Relaxed structures from a DFT study of Ti(N(CH3)2)4 adsorbed on Si-terminated C54-TiSi2(111) precovered with 8.8 Cl per nm²

They can include metastable forms and reference structures, such as a clean host or a free molecule. Learned potentials proposed many of the starting structures, and made any amorphous part.

A slab (Cl16Si64Ti32), relaxed in rev-vdW-DF2 with the first 40 atoms held:
112
Lattice="13.9682 0 0 -5.9337 13.0041 0 0 0 22.5" pbc="T T F"
Si 10.981 0.555 6
Si 1.509 2.181 6
Si 6.006 3.806 6
Si 10.502 5.432 6
Si 1.03 7.057 6
Si 5.526 8.683 6
Si -3.946 10.308 6
Si 0.551 11.934 6
Si 8.08 1.548 6.934
Si -1.392 3.174 6.934
Si 3.104 4.799 6.934
Si 7.601 6.425 6.934
Si -1.871 8.05 6.934
Si 2.625 9.676 6.934
Si 7.122 11.301 6.934
Si -2.35 12.927 6.934
Ti 13.449 0.798 7.256
Ti 3.977 2.423 7.256
Ti 8.473 4.049 7.256
Ti -0.999 5.674 7.256
Ti 3.498 7.3 7.256
Ti 7.994 8.925 7.256
Ti -1.478 10.551 7.256
Ti 3.019 12.176 7.256
Ti 6.051 0.165 8.19
Ti 10.548 1.791 8.19
Ti 1.076 3.416 8.19
Ti 5.572 5.042 8.19
Ti 10.068 6.667 8.19
Ti 0.597 8.293 8.19
Ti 5.093 9.918 8.19
Ti -4.379 11.544 8.19
Si 1.948 1.04 8.512
Si 6.445 2.666 8.512
Si 10.941 4.291 8.512
Si 1.469 5.917 8.512
Si 5.965 7.542 8.512
Si -3.506 9.168 8.512
Si 0.99 10.793 8.512
Si 5.486 12.419 8.512
Si 8.519 0.446 9.438
Si -0.956 2.096 9.41
Si -1.477 6.963 9.443
Si 3.514 3.724 9.481
Si 8.043 5.296 9.452
Si 3.038 8.537 9.45
Si 7.496 10.214 9.474
Si -1.908 11.843 9.464
Si 4.321 1.342 9.729
Si 8.857 2.9 9.691
Si -0.637 4.561 9.694
Si 8.329 7.81 9.735
Si -1.114 9.421 9.723
Si 3.371 11.04 9.689
Si 7.844 12.709 9.71
Si 3.891 6.125 9.84
Si -3.897 10.414 10.497
Si 10.955 0.657 10.557
Si 1.431 2.311 10.57
Si 5.951 3.794 10.618
Si 10.381 5.508 10.578
Si 0.945 7.141 10.62
Si 0.452 12.039 10.556
Si 5.447 8.731 10.656
Ti 11.364 3.166 11.029
Ti 6.342 6.361 11.022
Ti 1.317 9.694 11.005
Ti 6.909 1.43 11.144
Ti -3.633 12.95 11.071
Ti 1.821 4.763 11.227
Ti -3.143 7.982 11.177
Ti 5.863 11.246 11.206
Ti 8.398 4.059 11.884
Ti -1.2 5.767 11.865
Ti 3.208 7.346 11.944
Ti 2.888 12.225 11.893
Ti 13.356 0.838 11.989
Ti 3.881 2.557 11.966
Ti 7.826 8.962 12.033
Si 3.745 9.844 12.032
Ti -1.512 10.62 11.967
Si -0.611 8.271 12.094
Si 4.678 0.138 12.192
Si 9.454 1.781 12.161
Si -0.262 3.37 12.171
Si 8.646 6.552 12.215
Si 8.396 11.52 12.175
Si 5.74 4.495 12.798
Si -3.868 9.944 12.842
Si 11.037 0.224 13.109
Si 1.56 2.181 13.149
Si 10.525 4.464 13.189
Si 0.646 11.081 13.213
Si 3.429 4.912 13.286
Si 5.203 6.808 13.29
Si 0.814 6.069 13.373
Cl 7.332 0.306 13.486
Cl 6.185 10.018 13.464
Cl -2.681 6.673 13.58
Cl 4.493 1.371 14.132
Cl 1.974 7.787 14.107
Cl 8.074 12.545 14.147
Cl 7.238 3.841 14.21
Cl 8.393 7.611 14.198
Cl -2.527 10.482 14.467
Cl 10.823 3.82 15.149
Cl 4.705 12.7 15.118
Cl 1.39 2.143 15.244
Cl 0.14 5.394 15.235
Cl 0.949 10.697 15.246
Cl 5.439 7.226 15.31
Cl 3.371 4.67 15.36

A slab (Cl16Si64Ti32), relaxed in rev-vdW-DF2 with the first 40 atoms held:
112
Lattice="13.9682 0 0 -5.9337 13.0041 0 0 0 22.5" pbc="T T F"
Si 10.981 0.555 6
Si 1.509 2.181 6
Si 6.006 3.806 6
Si 10.502 5.432 6
Si 1.03 7.057 6
Si 5.526 8.683 6
Si -3.946 10.308 6
Si 0.551 11.934 6
Si 8.08 1.548 6.934
Si -1.392 3.174 6.934
Si 3.104 4.799 6.934
Si 7.601 6.425 6.934
Si -1.871 8.05 6.934
Si 2.625 9.676 6.934
Si 7.122 11.301 6.934
Si -2.35 12.927 6.934
Ti 13.449 0.798 7.256
Ti 3.977 2.423 7.256
Ti 8.473 4.049 7.256
Ti -0.999 5.674 7.256
Ti 3.498 7.3 7.256
Ti 7.994 8.925 7.256
Ti -1.478 10.551 7.256
Ti 3.019 12.176 7.256
Ti 6.051 0.165 8.19
Ti 10.548 1.791 8.19
Ti 1.076 3.416 8.19
Ti 5.572 5.042 8.19
Ti 10.068 6.667 8.19
Ti 0.597 8.293 8.19
Ti 5.093 9.918 8.19
Ti -4.379 11.544 8.19
Si 1.948 1.04 8.512
Si 6.445 2.666 8.512
Si 10.941 4.291 8.512
Si 1.469 5.917 8.512
Si 5.965 7.542 8.512
Si -3.506 9.168 8.512
Si 0.99 10.793 8.512
Si 5.486 12.419 8.512
Si 8.489 0.477 9.436
Si 12.997 2.07 9.429
Si 3.523 3.709 9.427
Si 3.057 8.599 9.418
Si 8.049 5.323 9.47
Si -1.459 6.944 9.469
Si 7.487 10.214 9.456
Si -1.964 11.816 9.479
Si 4.342 1.316 9.715
Si 8.874 2.909 9.736
Si -0.633 4.545 9.709
Si 3.856 6.202 9.701
Si 8.324 7.801 9.721
Si -1.122 9.405 9.714
Si 3.384 11.085 9.721
Si 7.879 12.648 9.766
Si -4.1 10.363 10.456
Si 10.967 0.699 10.584
Si 1.416 2.264 10.583
Si 6.121 3.911 10.598
Si 10.406 5.524 10.587
Si 5.472 8.774 10.631
Si 0.462 12.008 10.57
Si 1.05 7.152 10.662
Ti 11.363 3.206 11.047
Ti 1.383 9.68 11.011
Ti 1.853 4.747 11.056
Ti 6.274 6.378 11.05
Ti 6.845 1.455 11.212
Ti -3.141 7.991 11.183
Ti 5.871 11.304 11.18
Ti -3.751 12.853 11.184
Ti 13.322 0.896 11.911
Ti -1.104 5.742 11.909
Si 4.658 0.014 12.003
Ti 3.736 2.35 12.024
Ti 8.424 4.06 11.953
Si 4.262 4.812 11.955
Ti 3.431 7.348 11.95
Ti 7.869 8.968 11.951
Ti -1.528 10.548 11.957
Ti 2.789 12.244 12.006
Si -0.548 8.263 12.07
Si 3.794 9.871 12.071
Si 9.446 1.764 12.168
Si -0.129 3.362 12.186
Si 8.634 6.562 12.193
Si -3.936 10.159 12.76
Si 8.057 11.509 12.819
Si 5.976 3.062 12.996
Si 5.026 12.904 13.073
Si 1.511 1.732 13.158
Si 10.585 4.563 13.21
Si 5.684 9.225 13.248
Si 0.585 10.979 13.215
Si 1.034 5.918 13.319
Cl 7.126 0.34 13.533
Cl 5.105 6.225 13.526
Cl -2.66 6.77 13.547
Cl 2.156 7.678 14.083
Cl 12.209 1.187 14.244
Cl 8.296 7.623 14.165
Cl 7.33 4.045 14.336
Cl -2.552 10.42 14.426
Cl 4.569 2.266 14.531
Cl 3.896 11.98 14.665
Cl 7.908 11.417 14.947
Cl 1.192 4.868 15.13
Cl 1.508 1.377 15.226
Cl 10.812 4.1 15.24
Cl 0.835 10.578 15.248
Cl 5.394 9.019 15.318

A slab (Cl16Si64Ti32), relaxed in rev-vdW-DF2 with the first 40 atoms held:
112
Lattice="13.9682 0 0 -5.9337 13.0041 0 0 0 22.5" pbc="T T F"
Si 10.981 0.555 6
Si 1.509 2.181 6
Si 6.006 3.806 6
Si 10.502 5.432 6
Si 1.03 7.057 6
Si 5.526 8.683 6
Si -3.946 10.308 6
Si 0.551 11.934 6
Si 8.08 1.548 6.934
Si -1.392 3.174 6.934
Si 3.104 4.799 6.934
Si 7.601 6.425 6.934
Si -1.871 8.05 6.934
Si 2.625 9.676 6.934
Si 7.122 11.301 6.934
Si -2.35 12.927 6.934
Ti 13.449 0.798 7.256
Ti 3.977 2.423 7.256
Ti 8.473 4.049 7.256
Ti -0.999 5.674 7.256
Ti 3.498 7.3 7.256
Ti 7.994 8.925 7.256
Ti -1.478 10.551 7.256
Ti 3.019 12.176 7.256
Ti 6.051 0.165 8.19
Ti 10.548 1.791 8.19
Ti 1.076 3.416 8.19
Ti 5.572 5.042 8.19
Ti 10.068 6.667 8.19
Ti 0.597 8.293 8.19
Ti 5.093 9.918 8.19
Ti -4.379 11.544 8.19
Si 1.948 1.04 8.512
Si 6.445 2.666 8.512
Si 10.941 4.291 8.512
Si 1.469 5.917 8.512
Si 5.965 7.542 8.512
Si -3.506 9.168 8.512
Si 0.99 10.793 8.512
Si 5.486 12.419 8.512
Si 8.498 0.461 9.439
Si 12.989 2.071 9.423
Si 3.527 3.707 9.426
Si 3.062 8.591 9.423
Si 8.05 5.318 9.477
Si -1.459 6.947 9.469
Si 7.478 10.216 9.461
Si -1.962 11.812 9.483
Si 4.339 1.315 9.715
Si 8.87 2.9 9.739
Si -0.63 4.545 9.707
Si 3.857 6.198 9.706
Si 8.319 7.803 9.723
Si -1.12 9.41 9.715
Si 3.394 11.06 9.704
Si 7.872 12.651 9.765
Si -4.112 10.358 10.454
Si 10.94 0.672 10.619
Si 1.421 2.261 10.58
Si 6.116 3.913 10.609
Si 10.406 5.523 10.587
Si 5.449 8.789 10.632
Si 0.455 12.008 10.563
Si 1.059 7.154 10.659
Ti 11.366 3.208 11.046
Ti 1.854 4.745 11.048
Ti 1.386 9.691 11.017
Ti 6.269 6.389 11.057
Ti 6.853 1.456 11.209
Ti -3.141 7.993 11.181
Ti 5.867 11.301 11.212
Ti -3.75 12.846 11.191
Ti 13.295 0.899 11.914
Ti -1.103 5.738 11.905
Ti 2.827 12.302 11.861
Si 4.658 0.014 12.007
Ti 3.737 2.348 12.025
Ti 8.424 4.061 11.957
Si 4.257 4.812 11.961
Ti 3.435 7.37 11.952
Ti 7.871 8.972 11.957
Ti -1.502 10.547 11.968
Si -0.545 8.251 12.063
Si 3.761 9.915 12.127
Si 9.443 1.768 12.176
Si -0.114 3.364 12.175
Si 8.636 6.565 12.189
Si -3.923 10.187 12.758
Si 8.056 11.514 12.828
Si 5.983 3.022 13.013
Si 1.506 1.724 13.154
Si 10.585 4.57 13.212
Si 5.663 9.174 13.24
Si 0.636 11.009 13.215
Si 1.036 5.906 13.314
Si 4.93 12.745 13.304
Cl 7.223 0.26 13.541
Cl 5.095 6.201 13.524
Cl -2.656 6.772 13.544
Cl 12.189 1.264 14.126
Cl 2.159 7.651 14.089
Cl 8.307 7.626 14.162
Cl 7.322 4.051 14.334
Cl -2.517 10.405 14.428
Cl 4.582 2.232 14.544
Cl 7.91 11.443 14.953
Cl 1.186 4.843 15.119
Cl 1.502 1.376 15.222
Cl 10.804 4.113 15.245
Cl 0.933 10.558 15.229
Cl 4.258 12.06 15.172
Cl 5.416 8.939 15.312

A slab (Cl16Si64Ti32), relaxed in rev-vdW-DF2 with the first 40 atoms held:
112
Lattice="13.9682 0 0 -5.9337 13.0041 0 0 0 22.5" pbc="T T F"
Si 10.981 0.555 6
Si 1.509 2.181 6
Si 6.006 3.806 6
Si 10.502 5.432 6
Si 1.03 7.057 6
Si 5.526 8.683 6
Si -3.946 10.308 6
Si 0.551 11.934 6
Si 8.08 1.548 6.934
Si -1.392 3.174 6.934
Si 3.104 4.799 6.934
Si 7.601 6.425 6.934
Si -1.871 8.05 6.934
Si 2.625 9.676 6.934
Si 7.122 11.301 6.934
Si -2.35 12.927 6.934
Ti 13.449 0.798 7.256
Ti 3.977 2.423 7.256
Ti 8.473 4.049 7.256
Ti -0.999 5.674 7.256
Ti 3.498 7.3 7.256
Ti 7.994 8.925 7.256
Ti -1.478 10.551 7.256
Ti 3.019 12.176 7.256
Ti 6.051 0.165 8.19
Ti 10.548 1.791 8.19
Ti 1.076 3.416 8.19
Ti 5.572 5.042 8.19
Ti 10.068 6.667 8.19
Ti 0.597 8.293 8.19
Ti 5.093 9.918 8.19
Ti -4.379 11.544 8.19
Si 1.948 1.04 8.512
Si 6.445 2.666 8.512
Si 10.941 4.291 8.512
Si 1.469 5.917 8.512
Si 5.965 7.542 8.512
Si -3.506 9.168 8.512
Si 0.99 10.793 8.512
Si 5.486 12.419 8.512
Si 8.035 5.341 9.432
Si -1.916 11.843 9.432
Si 8.448 0.461 9.46
Si -0.931 2.071 9.46
Si 3.49 3.72 9.457
Si -1.503 6.963 9.459
Si 3.086 8.573 9.46
Si 7.508 10.222 9.457
Si 4.332 1.326 9.746
Si 8.845 2.905 9.667
Si -0.66 4.573 9.736
Si 3.881 6.162 9.723
Si 8.349 7.829 9.746
Si -1.106 9.407 9.667
Si 3.358 11.075 9.736
Si 7.899 12.664 9.723
Si 10.943 0.66 10.5
Si 0.991 7.162 10.499
Si 1.442 2.275 10.606
Si 5.901 3.871 10.552
Si 10.412 5.531 10.606
Si 5.459 8.777 10.605
Si -4.051 10.373 10.552
Si 0.462 12.033 10.607
Ti 11.327 3.15 11.037
Ti 1.377 9.652 11.038
Ti 6.342 6.387 11.072
Ti -3.609 12.889 11.073
Ti 1.856 4.747 11.226
Ti 5.873 11.249 11.226
Ti 6.859 1.503 11.268
Ti -3.093 8.005 11.268
Ti 8.319 4.117 11.755
Ti -1.633 10.619 11.755
Ti 13.353 0.855 11.916
Ti 3.402 7.357 11.915
Ti 3.882 2.456 12.036
Ti -1.166 5.686 12.045
Ti 7.899 8.959 12.036
Ti 2.852 12.189 12.046
Si 9.347 1.876 12.163
Si 4.394 5.054 12.175
Si -0.604 8.378 12.163
Si 8.412 11.557 12.175
Si 4.676 0.024 12.268
Si -0.305 3.31 12.252
Si 8.693 6.526 12.268
Si 3.712 9.812 12.252
Si 10.99 0.319 12.861
Si 1.039 6.821 12.861
Si 6.167 3.747 13.121
Si -3.784 10.251 13.122
Si 1.483 1.247 13.216
Si 10.304 4.247 13.205
Si 5.5 7.749 13.216
Si 0.351 10.745 13.206
Cl 7.264 0.289 13.549
Cl -2.688 6.79 13.549
Cl 2.303 3.521 13.575
Cl 6.321 10.023 13.575
Cl 4.473 1.156 14.199
Cl -0.552 4.412 14.245
Cl 8.49 7.659 14.199
Cl 3.465 10.914 14.245
Cl 12.316 0.709 14.485
Cl 2.365 7.211 14.485
Cl 1.51 0.78 15.245
Cl 6.405 3.742 15.209
Cl 10.344 3.874 15.246
Cl 5.528 7.282 15.245
Cl -3.548 10.244 15.21
Cl 0.394 10.377 15.247

A slab (C8Cl16H24N4Si64Ti33), relaxed in rev-vdW-DF2 with the first 40 atoms held:
149
Lattice="13.9682 0 0 -5.9337 13.0041 0 0 0 30" pbc="T T F"
Si 10.981 0.555 6
Si 1.509 2.181 6
Si 6.006 3.806 6
Si 10.502 5.432 6
Si 1.03 7.057 6
Si 5.526 8.683 6
Si -3.946 10.308 6
Si 0.551 11.934 6
Si 8.08 1.548 6.934
Si -1.392 3.174 6.934
Si 3.104 4.799 6.934
Si 7.601 6.425 6.934
Si -1.871 8.05 6.934
Si 2.625 9.676 6.934
Si 7.122 11.301 6.934
Si -2.35 12.927 6.934
Ti 13.449 0.798 7.256
Ti 3.977 2.423 7.256
Ti 8.473 4.049 7.256
Ti -0.999 5.674 7.256
Ti 3.498 7.3 7.256
Ti 7.994 8.925 7.256
Ti -1.478 10.551 7.256
Ti 3.019 12.176 7.256
Ti 6.051 0.165 8.19
Ti 10.548 1.791 8.19
Ti 1.076 3.416 8.19
Ti 5.572 5.042 8.19
Ti 10.068 6.667 8.19
Ti 0.597 8.293 8.19
Ti 5.093 9.918 8.19
Ti -4.379 11.544 8.19
Si 1.948 1.04 8.512
Si 6.445 2.666 8.512
Si 10.941 4.291 8.512
Si 1.469 5.917 8.512
Si 5.965 7.542 8.512
Si -3.506 9.168 8.512
Si 0.99 10.793 8.512
Si 5.486 12.419 8.512
Si -0.943 2.078 9.436
Si 8.041 5.335 9.438
Si 3.075 8.582 9.443
Si -1.909 11.835 9.437
Si 8.463 0.459 9.472
Si 3.487 3.71 9.47
Si -1.487 6.961 9.472
Si 7.508 10.215 9.469
Si 8.852 2.897 9.682
Si -0.646 4.574 9.745
Si 3.878 6.148 9.687
Si 8.347 7.829 9.75
Si -1.098 9.402 9.678
Si 3.369 11.079 9.748
Si 7.895 12.652 9.683
Si 4.333 1.325 9.754
Si 0.936 7.134 10.54
Si 10.875 0.625 10.553
Si 1.442 2.279 10.611
Si 5.901 3.876 10.552
Si 10.429 5.524 10.612
Si 5.461 8.79 10.602
Si -4.052 10.374 10.556
Si 0.482 12.029 10.617
Ti 11.335 3.128 11.045
Ti 6.348 6.391 11.06
Ti 1.381 9.633 11.055
Ti -3.601 12.885 11.063
Ti 6.858 1.507 11.285
Ti 1.881 4.764 11.282
Ti -3.089 8.007 11.277
Ti 5.899 11.265 11.28
Ti 13.302 0.859 11.769
Ti 8.316 4.109 11.765
Ti 3.389 7.36 11.782
Ti -1.631 10.606 11.763
Ti 3.852 2.443 12.062
Ti -1.119 5.699 12.053
Ti 7.883 8.958 12.054
Ti 2.891 12.209 12.059
Si 9.367 1.855 12.211
Si 4.395 5.08 12.195
Si -0.581 8.356 12.205
Si 8.399 11.604 12.199
Si 4.672 0.016 12.277
Si -0.305 3.277 12.265
Si 8.69 6.524 12.272
Si 3.703 9.786 12.271
Si 11.119 0.492 13.114
Si 6.141 3.719 13.116
Si 1.161 6.959 13.064
Si -3.799 10.294 13.125
Si 1.317 1.122 13.218
Si 10.302 4.261 13.195
Si 5.394 7.681 13.212
Si 0.344 10.798 13.218
Cl -2.696 6.79 13.529
Cl 7.255 0.281 13.563
Cl 2.28 3.531 13.566
Cl 6.298 10.01 13.577
Cl 4.389 1.11 14.225
Cl -0.576 4.404 14.224
Cl 8.448 7.643 14.222
Cl 3.436 10.881 14.219
Cl 1.598 6.963 15.138
Cl 11.355 0.441 15.214
Cl 6.405 3.702 15.214
Cl 10.344 3.942 15.248
Cl 5.372 7.244 15.246
Cl -3.624 10.336 15.234
Cl 1.29 0.799 15.274
Cl 0.356 10.455 15.271
H -0.921 7.393 16.206
H -2.344 6.332 16.348
H -2.544 8.102 16.474
H -1.033 2.53 16.66
C -1.881 7.257 16.74
H 0.704 4.259 16.827
H 8.441 5.572 16.809
H 9.35 6.991 17.404
C 12.656 2.748 17.709
C 8.879 6.046 17.708
H 11.587 2.523 17.821
H 8.922 3.309 17.909
C 0.384 4.435 17.874
N -1.02 4.123 18.052
H 0.591 5.488 18.111
N -1.683 7.155 18.176
H -0.737 2.045 18.347
H -0.024 8.46 18.315
N 9.844 5.176 18.355
H 8.043 6.286 18.395
H 1.023 3.793 18.515
H -1.607 9.225 18.594
C 9.274 3.907 18.773
Ti -2.284 5.452 18.765
C -1.025 8.297 18.763
H 10.016 3.303 19.322
H 8.409 4.059 19.449
H -0.908 8.157 19.846
H -0.015 5.423 20.543
N -2.123 5.445 20.687
H 9.799 5.502 21.167
C -0.811 5.409 21.303
C 10.777 5.466 21.664
H -0.674 4.494 21.914
H -0.656 6.277 21.973
H 10.808 4.571 22.318
H 10.859 6.351 22.326

A slab (C8Cl16H24N4Si64Ti33), relaxed in rev-vdW-DF2 with the first 40 atoms held:
149
Lattice="13.9682 0 0 -5.9337 13.0041 0 0 0 30" pbc="T T F"
Si 10.981 0.555 6
Si 1.509 2.181 6
Si 6.006 3.806 6
Si 10.502 5.432 6
Si 1.03 7.057 6
Si 5.526 8.683 6
Si -3.946 10.308 6
Si 0.551 11.934 6
Si 8.08 1.548 6.934
Si -1.392 3.174 6.934
Si 3.104 4.799 6.934
Si 7.601 6.425 6.934
Si -1.871 8.05 6.934
Si 2.625 9.676 6.934
Si 7.122 11.301 6.934
Si -2.35 12.927 6.934
Ti 13.449 0.798 7.256
Ti 3.977 2.423 7.256
Ti 8.473 4.049 7.256
Ti -0.999 5.674 7.256
Ti 3.498 7.3 7.256
Ti 7.994 8.925 7.256
Ti -1.478 10.551 7.256
Ti 3.019 12.176 7.256
Ti 6.051 0.165 8.19
Ti 10.548 1.791 8.19
Ti 1.076 3.416 8.19
Ti 5.572 5.042 8.19
Ti 10.068 6.667 8.19
Ti 0.597 8.293 8.19
Ti 5.093 9.918 8.19
Ti -4.379 11.544 8.19
Si 1.948 1.04 8.512
Si 6.445 2.666 8.512
Si 10.941 4.291 8.512
Si 1.469 5.917 8.512
Si 5.965 7.542 8.512
Si -3.506 9.168 8.512
Si 0.99 10.793 8.512
Si 5.486 12.419 8.512
Si -0.947 2.078 9.436
Si 8.037 5.337 9.438
Si -1.906 11.833 9.428
Si 8.458 0.466 9.468
Si 3.484 3.717 9.46
Si -1.5 6.955 9.46
Si 3.089 8.578 9.46
Si 7.514 10.212 9.468
Si 4.333 1.328 9.75
Si 8.852 2.905 9.684
Si -0.648 4.567 9.748
Si 3.88 6.164 9.722
Si 8.349 7.826 9.747
Si -1.107 9.402 9.663
Si 3.36 11.084 9.738
Si 7.897 12.645 9.681
Si 10.865 0.629 10.544
Si 5.905 3.881 10.546
Si 1.004 7.163 10.505
Si 1.438 2.259 10.62
Si 10.419 5.518 10.612
Si 5.463 8.794 10.603
Si -4.053 10.365 10.572
Si 0.473 12.039 10.609
Ti 1.371 9.658 11.032
Ti -3.594 12.874 11.047
Ti 11.338 3.126 11.064
Ti 6.343 6.398 11.068
Ti 1.856 4.74 11.239
Ti 6.848 1.51 11.278
Ti -3.082 7.993 11.267
Ti 5.901 11.27 11.265
Ti 13.29 0.853 11.759
Ti 8.304 4.12 11.772
Ti -1.625 10.601 11.752
Ti 3.409 7.361 11.915
Ti 7.911 8.976 12.036
Ti 2.884 12.231 12.049
Ti 3.84 2.434 12.058
Ti -1.161 5.649 12.06
Si 9.349 1.874 12.208
Si 4.396 5.045 12.174
Si -0.593 8.357 12.16
Si 3.702 9.826 12.238
Si 8.41 11.622 12.218
Si 4.673 0.014 12.264
Si -0.284 3.256 12.281
Si 8.691 6.532 12.272
Si 1.045 6.788 12.866
Si 11.1 0.511 13.084
Si 6.136 3.683 13.114
Si 1.294 1.007 13.208
Si 10.29 4.268 13.213
Si 5.518 7.745 13.204
Si -3.756 10.369 13.16
Si 0.356 10.783 13.203
Cl 7.237 0.28 13.549
Cl 2.295 3.564 13.545
Cl -2.678 6.789 13.548
Cl 6.321 10.023 13.57
Cl 4.373 1.096 14.217
Cl 8.519 7.705 14.198
Cl 3.469 10.931 14.214
Cl -0.579 4.353 14.266
Cl 2.38 7.223 14.48
Cl 11.44 0.531 15.168
Cl 6.37 3.671 15.215
Cl 5.555 7.256 15.236
Cl 1.297 0.772 15.276
Cl 10.287 3.988 15.277
Cl -3.603 10.347 15.268
Cl 0.407 10.403 15.254
H 8.349 1.333 16.028
H 5.57 10.203 16.272
H 2.608 12.624 16.489
C 8.297 0.62 16.873
H 6.729 11.342 17.002
H -0.678 2.256 17.079
H 7.245 0.617 17.229
H 3.31 10.022 17.154
C 5.92 10.634 17.229
H 11.7 2.815 17.65
H 8.968 3.1 17.705
H 6.336 9.796 17.825
N 9.214 1.003 17.924
N 4.828 11.287 17.921
C 12.624 2.308 17.961
H 0.249 0.103 18.057
C 3.696 10.401 18.122
N 12.33 0.986 18.478
C 8.928 2.313 18.481
H 2.868 10.92 18.63
Ti 10.689 0.051 18.684
H -0.841 2.933 18.726
H 3.972 9.52 18.737
C 13.515 0.259 18.899
H 7.915 2.344 18.931
H 9.653 2.57 19.271
H 7.315 12.268 19.296
H 0.094 0.801 19.697
H 2.29 12.551 20.215
N 4.332 12.908 20.599
C 2.995 12.597 21.058
H 12.2 0.298 21.335
H 2.961 11.626 21.594
C 11.195 0.045 21.697
H 8.558 0.363 21.765
H 5.333 12.115 22.293
H 10.873 0.844 22.396

A slab (C8Cl16H24N4Si64Ti33), relaxed in rev-vdW-DF2 with the first 40 atoms held:
149
Lattice="13.9682 0 0 -5.9337 13.0041 0 0 0 30" pbc="T T F"
Si 10.981 0.555 6
Si 1.509 2.181 6
Si 6.006 3.806 6
Si 10.502 5.432 6
Si 1.03 7.057 6
Si 5.526 8.683 6
Si -3.946 10.308 6
Si 0.551 11.934 6
Si 8.08 1.548 6.934
Si -1.392 3.174 6.934
Si 3.104 4.799 6.934
Si 7.601 6.425 6.934
Si -1.871 8.05 6.934
Si 2.625 9.676 6.934
Si 7.122 11.301 6.934
Si -2.35 12.927 6.934
Ti 13.449 0.798 7.256
Ti 3.977 2.423 7.256
Ti 8.473 4.049 7.256
Ti -0.999 5.674 7.256
Ti 3.498 7.3 7.256
Ti 7.994 8.925 7.256
Ti -1.478 10.551 7.256
Ti 3.019 12.176 7.256
Ti 6.051 0.165 8.19
Ti 10.548 1.791 8.19
Ti 1.076 3.416 8.19
Ti 5.572 5.042 8.19
Ti 10.068 6.667 8.19
Ti 0.597 8.293 8.19
Ti 5.093 9.918 8.19
Ti -4.379 11.544 8.19
Si 1.948 1.04 8.512
Si 6.445 2.666 8.512
Si 10.941 4.291 8.512
Si 1.469 5.917 8.512
Si 5.965 7.542 8.512
Si -3.506 9.168 8.512
Si 0.99 10.793 8.512
Si 5.486 12.419 8.512
Si 12.992 2.059 9.439
Si -1.419 6.979 9.437
Si 3.032 8.567 9.431
Si 7.55 10.197 9.432
Si -1.95 11.819 9.4
Si 8.481 0.451 9.456
Si 3.524 3.727 9.454
Si 8.007 5.347 9.454
Si 4.322 1.288 9.666
Si 8.808 2.948 9.708
Si -0.629 4.595 9.691
Si 8.374 7.819 9.706
Si -1.146 9.441 9.706
Si 3.357 11.062 9.679
Si 7.879 12.662 9.696
Si 3.887 6.174 9.75
Si 0.472 12.033 10.526
Si 10.865 0.624 10.556
Si 5.876 3.893 10.562
Si 10.639 5.533 10.608
Si 0.965 7.117 10.554
Si 1.581 2.28 10.674
Si -3.989 10.388 10.736
Si 5.555 8.742 10.76
Ti -3.161 7.997 11.016
Ti 5.838 11.302 11.01
Ti -3.6 12.902 10.963
Ti 6.732 1.514 11.095
Ti 1.31 9.61 11.096
Ti 11.307 3.075 11.2
Ti 1.893 4.829 11.153
Ti 6.337 6.345 11.252
Ti 13.242 0.849 11.848
Ti 3.904 2.461 11.877
Si -0.156 3.314 11.867
Ti 3.366 7.392 11.9
Ti 7.969 9.007 11.911
Si 3.778 9.899 11.912
Ti 2.919 12.206 11.949
Si 9.176 1.648 12.009
Ti 8.293 3.995 12.016
Ti -0.999 5.707 12.011
Si 8.809 6.45 11.961
Ti -1.572 10.583 11.957
Si 4.732 0.092 12.144
Si -0.773 8.213 12.22
Si 8.166 11.55 12.197
Si 4.161 4.938 12.652
Si 0.567 11.656 12.871
Si 10.508 4.65 13.037
Si 6.056 3.362 13.074
Si 1.171 7.177 13.124
Si -3.607 11.443 13.165
Si 5.077 12.631 13.185
Cl 9.767 8.03 13.368
Si 1.218 0.558 13.492
Cl 11.789 1.832 13.576
Si 6.15 7.287 13.618
Cl 0.527 4.309 13.698
Cl 2.825 2.079 14.045
N 1.86 11.914 14.068
Cl 4.168 8.132 14.216
Cl -1.301 9.308 14.174
Cl 6.975 9.31 14.164
H 7.611 1.005 14.326
H 1.942 9.799 14.314
Cl -2.243 5.822 14.352
Cl 9.162 3.759 14.561
Cl 3.691 5.109 14.748
C 7.81 0.113 14.924
C 2.095 10.711 14.904
Cl 6.036 2.894 15.146
Cl 5.411 12.1 15.198
Cl 1.013 7.207 15.267
H 3.123 10.722 15.291
H 8.8 0.208 15.394
Cl 6.823 6.377 15.367
Cl 0.658 0.303 15.535
H 7.035 0.038 15.704
H 1.381 10.705 15.742
H 8.982 10.266 15.782
Cl -1.577 12.301 15.75
H -3.365 9.556 16.012
C -4.311 9.805 16.527
H 9.199 8.851 16.858
H -1.074 7.756 17.52
H 0.774 9.439 17.531
N -4.075 10.704 17.644
Ti -2.285 11.287 17.719
H 7.934 11.498 17.716
H 2.566 0.716 17.858
N -1.23 9.774 18.146
H 0.419 11.098 18.097
H -2.651 8.227 18.23
C -1.565 8.372 18.299
C 0.196 10.03 18.267
C 8.693 11.039 18.378
H 3.809 1.629 18.746
C 3.099 0.783 18.822
H 8.238 10.132 18.822
N -2.143 12.539 19.122
H -5.043 11.742 19.189
H -1.229 7.991 19.283
H 0.568 9.767 19.276
H 2.353 1.025 19.603
H 5.279 0.356 20.386
C -1.42 12.559 20.373
H -0.922 11.596 20.543
H -2.104 12.746 21.224
